Relaxed crystal structures

CaIr2In7 (I4/mmm), relaxed in r2SCAN:
{"group": "I4/mmm", "cell": {"a": 4.603, "c": 21.52}, "sites": [["Ca", "2a", 0, 0, 0], ["Ir", "4e", 0, 0, 0.1741], ["In", "2b", 0, 0, 0.5], ["In", "4d", 0, 0.5, 0.25], ["In", "8g", 0, 0.5, 0.1076]]}

CaPdIn2 (Cmcm), relaxed in r2SCAN:
{"group": "Cmcm", "cell": {"a": 4.471, "b": 10.431, "c": 7.8}, "sites": [["Ca", "4c", 0, 0.0658, 0.25], ["Pd", "4c", 0, 0.7836, 0.25], ["In", "8f", 0, 0.3547, 0.0531]]}

CaZnIn (P63/mmc), relaxed in r2SCAN:
{"group": "P6_3/mmc", "cell": {"a": 4.716, "c": 7.417}, "sites": [["Ca", "2a", 0, 0, 0], ["Zn", "2c", "1/3", "2/3", 0.25], ["In", "2d", "1/3", "2/3", 0.75]]}

CaInGa (P63mc), relaxed in r2SCAN:
{"group": "P6_3mc", "cell": {"a": 4.681, "c": 7.581}, "sites": [["Ca", "2a", 0, 0, 0.25], ["Ga", "2b", "1/3", "2/3", 0.0632], ["In", "2b", "1/3", "2/3", 0.4659]]}

CaMgIn6 (Fm-3m), relaxed in r2SCAN:
{"group": "Fm-3m", "cell": {"a": 9.284}, "sites": [["Ca", "4a", 0, 0, 0], ["Mg", "4b", 0.5, 0.5, 0.5], ["In", "24d", 0, 0.25, 0.25]]}

CaCdIn6 (Fm-3m), relaxed in PBEsol:
{"group": "Fm-3m", "cell": {"a": 9.25}, "sites": [["Ca", "4a", 0, 0, 0], ["Cd", "4b", 0.5, 0.5, 0.5], ["In", "24d", 0, 0.25, 0.25]]}

CaIn6Sn (Fm-3m), relaxed in r2SCAN:
{"group": "Fm-3m", "cell": {"a": 9.453}, "sites": [["Ca", "4a", 0, 0, 0], ["Sn", "4b", 0.5, 0.5, 0.5], ["In", "24d", 0, 0.25, 0.25]]}

CaIn6Sn (Immm), relaxed in r2SCAN:
{"group": "Immm", "cell": {"a": 6.572, "b": 6.7, "c": 9.603}, "sites": [["Ca", "2a", 0, 0, 0], ["Sn", "2b", 0, 0.5, 0.5], ["In", "2c", 0.5, 0.5, 0], ["In", "2d", 0.5, 0, 0.5], ["In", "8k", 0.25, 0.25, 0.25]]}

CaIn7Sn (Fmm2), relaxed in r2SCAN:
{"group": "Fmm2", "cell": {"a": 5.212, "b": 16.093, "c": 11.405}, "sites": [["Ca", "4a", 0, 0, 0], ["Sn", "4a", 0, 0, 0.3073], ["In", "4a", 0, 0, 0.6888], ["In", "8c", 0, 0.3588, 0.0014], ["In", "8c", 0, 0.3139, 0.3614], ["In", "8c", 0, 0.318, 0.6592]]}

CaIn8 (Fmmm), relaxed in r2SCAN:
{"group": "Fmmm", "cell": {"a": 4.826, "b": 15.655, "c": 12.59}, "sites": [["Ca", "4a", 0, 0, 0], ["In", "8i", 0, 0, 0.3158], ["In", "8h", 0, 0.3499, 0], ["In", "16m", 0, 0.3208, 0.3425]]}

CaIn6Sn2 (Fmmm), relaxed in r2SCAN:
{"group": "Fmmm", "cell": {"a": 5.476, "b": 15.802, "c": 11.07}, "sites": [["Ca", "4a", 0, 0, 0], ["Sn", "8i", 0, 0, 0.3039], ["In", "8h", 0, 0.3584, 0], ["In", "16m", 0, 0.3162, 0.3513]]}

CaIn7Sn (Fmm2), relaxed in PBEsol:
{"group": "Fmm2", "cell": {"a": 5.329, "b": 15.708, "c": 11.042}, "sites": [["Ca", "4a", 0, 0, 0], ["Sn", "4a", 0, 0, 0.3059], ["In", "4a", 0, 0, 0.691], ["In", "8c", 0, 0.3549, 0.0005], ["In", "8c", 0, 0.319, 0.3506], ["In", "8c", 0, 0.32, 0.6568]]}

CaIn7Ga (Fmm2), relaxed in r2SCAN:
{"group": "Fmm2", "cell": {"a": 5.103, "b": 15.793, "c": 11.36}, "sites": [["Ca", "4a", 0, 0, 0], ["Ga", "4a", 0, 0, 0.3068], ["In", "4a", 0, 0, 0.7004], ["In", "8c", 0, 0.362, -0.005], ["In", "8c", 0, 0.3169, 0.3491], ["In", "8c", 0, 0.3193, 0.6517]]}

CaIn7Sn (Cm), relaxed in r2SCAN:
{"group": "Cm", "cell": {"a": 11.663, "b": 5.044, "c": 9.628, "beta": 121.36}, "sites": [["Ca", "2a", 0, 0, 0], ["In", "2a", 0.0498, 0, 0.3855], ["In", "2a", 0.3304, 0, 0.0524], ["In", "2a", 0.3318, 0, 0.3697], ["In", "2a", 0.3522, 0, 0.727], ["In", "2a", 0.6422, 0, 0.2722], ["In", "2a", 0.6527, 0, 0.6274], ["In", "2a", 0.9337, 0, 0.6086], ["Sn", "2a", 0.672, 0, 0.9516]]}

CaIn7Sn (P3m1), relaxed in r2SCAN:
{"group": "P3m1", "cell": {"a": 5.299, "c": 9.929}, "sites": [["Ca", "1a", 0, 0, 0], ["Sn", "1b", "1/3", "2/3", 0.1629], ["In", "1c", "2/3", "1/3", 0.1976], ["In", "1a", 0, 0, 0.3429], ["In", "1b", "1/3", "2/3", 0.4767], ["In", "1c", "2/3", "1/3", 0.5087], ["In", "1a", 0, 0, 0.6582], ["In", "1b", "1/3", "2/3", 0.8446], ["In", "1c", "2/3", "1/3", 0.8107]]}

CaIn7Sn (Cmmm), relaxed in r2SCAN:
{"group": "Cmmm", "cell": {"a": 4.891, "b": 41.036, "c": 4.715}, "sites": [["Sn", "2b", 0.5, 0, 0], ["Sn", "2d", 0, 0, 0.5], ["Ca", "4i", 0, 0.054, 0], ["In", "4j", 0, 0.4448, 0.5], ["In", "4j", 0, 0.112, 0.5], ["In", "4i", 0, 0.3879, 0], ["In", "4i", 0, 0.1649, 0], ["In", "4j", 0, 0.3327, 0.5], ["In", "4j", 0, 0.2206, 0.5], ["In", "4i", 0, 0.2768, 0]]}

CaIn7Sn (Cm), relaxed in r2SCAN:
{"group": "Cm", "cell": {"a": 11.984, "b": 4.81, "c": 9.655, "beta": 119.71}, "sites": [["Ca", "2a", 0, 0, 0], ["In", "2a", 0.006, 0, 0.3485], ["In", "2a", 0.0068, 0, 0.6566], ["In", "2a", 0.3247, 0, 0.3806], ["In", "2a", 0.3673, 0, 0.7216], ["In", "2a", 0.6409, 0, 0.2808], ["In", "2a", 0.6689, 0, 0.933], ["In", "2a", 0.6846, 0, 0.6239], ["Sn", "2a", 0.3347, 0, 0.0736]]}
